Relaxed surfaces of Zn4TeS3 (Pmn21)

Miller indices refer to the conventional cell with roughly a = 7.9 Å, b = 6.8 Å, c = 6.4 Å. A slab's termination, or an adsorbate's site, needn't be the most stable one. Unless it was free, the lattice is the bulk crystal's, which may come from another functional.

A (120) slab (24 S, 8 Te and 32 Zn atoms), relaxed in r2SCAN+rVV10:
64
Lattice="6.4337 0 0 0 17.0544 0 0 0 26.0325" pbc="T T F"
S 5.819 14.864 7.071
S 2.602 0.026 7.292
Zn 3.683 15.14 7.7
S 5.819 4.446 7.774
Te 2.618 6.984 7.798
Zn 0.463 16.665 7.849
Te 5.903 11.047 8.174
Zn 3.666 4.731 8.364
Zn 0.282 6.345 8.616
Zn 0.148 13.494 8.774
S 2.567 13.48 8.885
Zn 3.559 11.411 9.024
Zn 3.445 1.012 9.197
S 5.795 0.906 9.394
Zn 0.225 3.092 9.433
S 2.576 3.15 9.621
Zn 3.431 7.685 10.188
S 5.802 7.658 10.282
Zn 0.208 9.859 10.358
S 2.585 9.897 10.437
Zn 3.446 14.259 10.947
S 5.79 14.334 10.863
Zn 6.383 16.601 11.261
Te 2.566 16.675 11.252
Te 5.786 4.034 11.723
Zn 3.171 3.991 11.759
S 2.579 6.281 11.923
Zn 0.243 6.459 12.088
S 5.798 10.747 12.38
Zn 3.462 10.869 12.376
Zn 0.226 12.922 12.511
S 2.563 13.002 12.685
S 5.78 0.462 13.348
Zn 3.443 0.541 13.522
Zn 0.245 2.595 13.657
S 2.581 2.717 13.653
Zn 3.46 7.005 13.944
S 5.796 7.183 14.109
Te 2.569 9.429 14.309
Zn 6.388 9.473 14.273
Te 5.783 13.843 14.78
Zn 3.166 13.917 14.772
Zn 0.229 16.259 15.086
S 2.574 16.183 15.169
S 5.802 3.566 15.595
Zn 3.425 3.604 15.674
Zn 0.215 5.778 15.845
S 2.585 5.806 15.751
S 5.793 10.314 16.412
Zn 3.442 10.371 16.6
S 2.578 12.557 16.638
Zn 0.228 12.452 16.836
Zn 0.342 2.052 17.009
S 5.784 17.038 17.147
Zn 3.365 17.024 17.258
Zn 3.499 7.119 17.416
Zn 0.449 8.733 17.668
Te 2.686 2.417 17.858
Te 5.835 6.48 18.234
Zn 3.68 13.853 18.183
S 2.602 9.017 18.258
Zn 0.466 15.378 18.333
S 5.819 13.438 18.74
S 2.603 15.654 18.961

A (110) slab (12 S, 4 Te and 16 Zn atoms), relaxed in r2SCAN+rVV10:
32
Lattice="6.4337 0 0 0 10.3503 0 0 0 23.6071" pbc="T T F"
Te 2.629 9.742 6.767
S 5.819 7.323 7.486
Zn 0.302 9.375 7.729
Zn 3.662 7.756 7.96
S 2.612 2.978 8.275
Zn 3.362 0.857 8.825
S 5.772 0.789 8.897
Zn 0.504 2.757 8.93
Zn 0.225 6.511 9.462
S 2.574 6.609 9.619
Zn 3.433 4.419 9.844
S 5.787 4.395 10.039
S 2.558 10.325 10.912
Zn 0.206 0.143 11.011
Zn 3.16 8.076 11.366
Te 5.782 8.072 11.39
Zn 6.377 3.749 12.241
Te 2.565 3.753 12.217
Zn 3.423 1.332 12.596
S 5.774 1.5 12.695
S 2.57 7.43 13.568
Zn 0.216 7.406 13.763
S 5.791 5.216 13.988
Zn 3.442 5.315 14.145
S 2.555 0.686 14.71
Zn 3.721 9.068 14.677
Zn 0.145 0.618 14.782
S 5.829 8.847 15.332
Zn 0.445 4.069 15.647
Zn 3.519 2.45 15.879
S 2.602 4.502 16.121
Te 5.846 2.084 16.84

A (100) slab (12 S, 4 Te and 16 Zn atoms), relaxed in r2SCAN+rVV10 with the first 16 atoms held:
32
Lattice="6.4337 0 0 0 6.7741 0 0 0 28.092" pbc="T T F"
S 5.83 1.207 11.043
Zn 3.496 1.347 11.043
Zn 0.001 5.71 11.043
Te 2.609 5.673 11.043
Zn 0.287 2.346 12.862
S 2.621 2.274 13.016
S 5.837 4.5 12.983
Zn 3.504 4.428 13.136
Zn 3.218 1.064 14.956
Te 5.826 1.101 14.956
Zn 0.279 5.427 14.956
S 2.613 5.567 14.956
Zn 3.504 4.428 16.775
S 2.621 2.274 16.895
S 5.837 4.5 16.929
Zn 0.287 2.346 17.049
Te 5.867 1.268 6.821
S 2.619 5.533 7.03
Zn 3.507 0.741 7.637
Zn 0.476 5.857 7.639
Zn 3.463 4.451 8.869
Zn 0.222 2.281 9.103
S 2.602 2.281 9.097
S 5.812 4.499 9.128
S 5.854 1.218 18.922
Zn 3.504 1.365 18.891
Te 2.616 5.697 18.873
Zn 6.427 5.694 18.901
Zn 0.545 2.663 20.334
Zn 3.767 4.085 20.497
S 2.668 2.187 20.89
S 5.91 4.571 20.864

A (212) slab (30 S, 10 Te and 40 Zn atoms), relaxed in r2SCAN+rVV10 with the first 36 atoms held:
80
Lattice="10.1308 0 0 -4.0858 14.4309 0 0 0 28.0763" pbc="T T F"
Zn 0.979 13.432 11.497
Zn 6.288 2.677 11.615
Zn 7.911 6.026 11.796
Zn -0.608 9.952 11.778
Te 8.474 1.728 12.643
S 1.363 9.044 12.609
S 2.857 12.562 12.637
S -0.14 5.354 12.656
Zn 6.044 9.07 13.097
Zn 2.845 2.194 13.201
Zn -2.863 12.703 13.231
S 4.925 3.263 13.423
Zn 4.457 5.547 13.394
S 6.428 6.777 13.44
S -2.209 10.471 13.403
Te -0.677 14.092 13.401
Zn 0.979 7.073 13.83
Zn 2.202 10.748 13.948
Zn -0.608 3.593 14.111
Zn 3.825 14.097 14.129
S 1.363 2.684 14.942
S 2.857 6.202 14.969
Te 4.388 9.799 14.976
S 5.905 13.425 14.989
Zn 6.044 2.711 15.43
Zn -1.241 10.265 15.534
Zn 7.268 6.343 15.563
S 7.922 4.112 15.736
Te -0.677 7.732 15.734
Zn 0.371 13.619 15.727
S 6.428 0.418 15.773
S 0.84 11.334 15.756
Zn 0.979 0.713 16.162
Zn 2.202 4.388 16.281
Zn 5.437 11.664 16.444
Zn 3.825 7.737 16.462
Te -1.639 14.278 7.517
S 4.113 3.475 7.789
Zn 2.099 4.08 8.246
Te 3.624 12.283 8.439
S 9.15 1.485 8.66
S 2.051 8.744 8.726
S 0.272 5.115 8.827
Zn 1.561 10.937 9.028
Zn 7.288 0.258 9.084
Zn 3.5 1.497 9.099
Zn 8.715 3.564 9.181
Zn 0.272 7.543 9.274
Zn 4.886 4.75 9.453
Zn -1.989 12.928 9.566
Te -1.919 8.166 10.242
S 5.468 0.957 10.273
S 6.977 4.474 10.298
S -0.122 11.722 10.352
Zn 0.043 1.018 10.728
Zn 2.981 8.721 10.874
Zn 4.446 11.84 10.943
S 1.979 2.361 10.966
Zn 1.265 4.567 11.029
Te 3.413 6.057 11.048
S 5.03 9.636 11.095
S -3.693 13.16 11.104
S 3.007 0.016 17.316
S -2.755 10.614 17.333
Te 4.31 3.265 17.396
S 5.935 7.056 17.352
Zn 2.4 10.599 17.356
Zn 3.741 14.264 17.48
Zn -1.862 12.53 17.711
Zn 8.983 3.63 17.804
Zn 0.659 7.379 17.972
S 0.765 5.035 18.107
S 3.905 12.109 18.125
Zn 7.549 8.407 18.221
S 2.581 8.524 18.221
Te 9.736 1.23 18.345
Zn 5.932 4.944 18.298
Zn -1.142 5.887 19.505
S 7.571 4.235 19.643
S -0.935 8.08 19.668

A (113) slab (36 S, 12 Te and 48 Zn atoms), relaxed in r2SCAN+rVV10 with the first 36 atoms held:
96
Lattice="10.3503 0 0 2.9501 16.6578 0 0 0 25.9136" pbc="T T F"
Te 6.671 1.36 10.768
Zn 8.273 3.409 10.871
S 2.265 8.937 11.086
Zn 11.985 11.174 11.116
S 2.955 0.184 11.272
Zn 4.274 2.101 11.428
S 8.871 7.684 11.619
Zn 0.696 0.742 11.686
Zn 7.986 9.86 11.657
S 12.511 15.583 11.791
Zn 4.386 8.978 12.036
Te 5.154 6.5 12.103
Zn 11.129 7.587 12.307
S 8.888 14.46 12.27
Zn 10.389 16.231 12.486
S 1.454 5.342 12.6
Te 5.188 13.293 12.746
Zn 6.79 15.343 12.849
S 8.182 4.213 13.064
Zn 7.552 6.45 13.094
S 11.822 12.118 13.25
Zn 2.79 14.034 13.406
S 4.437 2.96 13.597
Zn 3.552 5.136 13.636
Zn 9.563 12.676 13.664
S 8.077 10.859 13.769
Zn 10.303 4.253 14.014
Te 0.72 1.775 14.081
S 4.455 9.736 14.248
Zn 6.696 2.863 14.286
Zn 5.956 11.507 14.464
S 7.37 0.618 14.578
Te 11.105 8.569 14.724
Zn 2.356 10.618 14.827
S 6.698 16.147 15.043
Zn 3.118 1.726 15.072
S 8.12 1.635 6.965
S 11.826 9.5 7.179
S 4.496 0.315 7.503
S 8.031 8.31 7.719
Te 3.734 15.834 7.827
Zn 7.707 3.478 7.936
Zn 9.756 9.663 8.133
S 4.467 7.288 8.164
Zn 2.201 11.204 8.243
Zn 6.688 0.196 8.305
Zn 9.929 1.299 8.338
Zn 3.956 2.098 8.509
Te 11.09 5.95 8.471
S 10.362 14.72 8.553
Zn 6.109 8.688 8.822
Zn 2.366 7.976 8.866
S 6.743 13.622 8.974
Zn 6.024 15.784 9.07
S 7.345 5.017 9.392
Zn 8.875 6.91 9.369
Zn 12.413 14.767 9.552
Zn 5.031 5.673 9.653
S 3.032 12.51 9.743
S 3.617 3.751 9.867
Zn 8.788 13.848 9.961
Te 9.584 11.281 10.118
S 10.347 2.511 10.269
Zn 5.41 12.403 10.311
Zn 1.37 4.447 10.429
S 5.891 10.083 10.62
S 7.353 7.48 15.16
Zn 8.75 9.362 15.465
S 3.024 14.91 15.553
Zn 9.473 0.392 15.668
S 3.586 6.227 15.678
Zn 5.114 8.106 15.928
Zn 8.79 16.242 16.04
Te 9.585 13.746 16.114
S 10.438 5.047 16.216
Zn 8.326 5.833 16.31
Zn 12.06 13.368 16.524
S 5.841 12.515 16.555
Zn 5.263 14.904 16.568
Zn 1.578 6.984 16.676
Te 6.667 3.953 16.829
Zn 4.166 4.416 16.813
Zn 0.533 2.983 17.109
S 2.304 11.293 17.103
Zn 7.981 11.997 17.099
S 2.857 2.64 17.257
Zn 4.557 10.842 17.537
S 8.808 10.04 17.656
S 9.644 1.266 17.814
Zn 7.476 1.747 17.831
Zn 11.05 9.668 17.896
S 5.906 0.248 18.241
Zn 3.68 0.659 18.331
Te 5.286 8.655 18.383
S 11.589 7.71 18.706
Te 5.081 15.524 19.011

A (010) slab (12 S, 4 Te and 16 Zn atoms), relaxed in r2SCAN+rVV10:
32
Lattice="6.4337 0 0 0 7.8257 0 0 0 25.6802" pbc="T T F"
Te 5.942 3.913 6.797
S 5.85 0 7.207
Zn 3.598 3.913 7.69
Zn 3.738 0 7.876
Zn 0.16 1.879 8.287
Zn 0.16 5.947 8.287
S 2.581 1.948 8.356
S 2.581 5.877 8.356
S 5.793 1.961 10.52
Zn 3.457 2.087 10.55
Zn 3.457 5.739 10.55
S 5.793 5.865 10.52
Zn 0.228 3.913 11.464
Zn 6.37 0 11.707
S 2.561 3.913 11.668
Te 2.549 0 11.772
Te 5.766 3.913 13.908
S 5.777 0 14.012
Zn 3.153 3.913 13.973
Zn 3.444 0 14.217
Zn 0.24 1.826 15.13
Zn 0.24 6 15.13
S 2.576 1.952 15.161
S 2.576 5.874 15.161
S 5.798 1.965 17.324
S 5.798 5.861 17.324
Zn 3.377 2.034 17.393
Zn 3.377 5.792 17.393
Zn 0.521 3.913 17.805
Zn 0.381 0 17.99
S 2.633 3.913 18.473
Te 2.725 0 18.883

A (102) slab (24 S, 8 Te and 32 Zn atoms), relaxed in r2SCAN+rVV10 with the first 24 atoms held:
64
Lattice="6.7741 0 0 0 16.9221 0 0 0 25.4938" pbc="T T F"
Zn 5.71 0 10.668
S 4.5 2.021 10.853
Zn 1.347 8.355 10.926
S 2.274 10.513 10.866
Zn 2.346 1.573 11.625
Te 1.101 3.85 11.593
S 5.567 12.31 11.596
Zn 4.428 10.288 11.729
Zn 1.064 12.08 12.156
S 2.274 14.101 12.341
Zn 5.427 3.513 12.413
S 4.5 5.671 12.353
S 1.207 7.468 13.084
Zn 4.428 13.654 13.112
Te 5.673 15.93 13.081
Zn 2.346 5.446 13.217
Zn 5.71 7.238 13.643
S 2.274 0.829 13.841
S 4.5 9.259 13.828
Zn 1.347 15.593 13.901
S 5.567 2.626 14.572
Zn 2.346 8.811 14.6
Te 1.101 11.088 14.568
Zn 4.428 0.604 14.704
Te 5.676 1.528 6.695
S 1.25 10.013 6.976
S 2.291 3.337 7.776
S 4.498 11.832 7.775
Zn 4.939 16.427 7.794
Zn 1.826 8.244 8.013
Zn 6.019 10.242 8.032
Zn 0.993 1.591 8.229
Te 1.101 13.651 8.304
S 5.58 5.023 8.464
Zn 2.406 11.402 8.623
Zn 4.398 3.056 8.681
Zn 0.971 4.681 9.111
Zn 5.572 13.108 9.37
S 2.283 6.726 9.465
S 4.475 15.256 9.547
S 1.177 0.239 10.086
Zn 4.579 6.238 10.073
Te 5.657 8.656 10.061
Zn 2.171 15.005 10.176
Zn 1.025 2.319 15.313
S 2.307 4.361 15.266
S 4.437 12.878 15.312
Zn 5.458 10.751 15.459
S 1.18 14.634 16.044
Te 5.633 6.185 16.097
Zn 5.675 14.602 16.122
Zn 4.401 3.808 16.266
Zn 1.384 6.109 16.338
Zn 2.345 12.53 16.416
S 4.467 16.427 16.809
S 2.274 8.115 16.87
Zn 2.165 16.413 17.034
Zn 4.549 8.235 17.138
Zn 1.04 10.074 17.746
S 5.556 10.108 17.674
Zn 5.428 1.394 17.835
Te 1.181 1.625 17.852
S 4.314 3.182 18.368
S 2.33 11.682 18.438
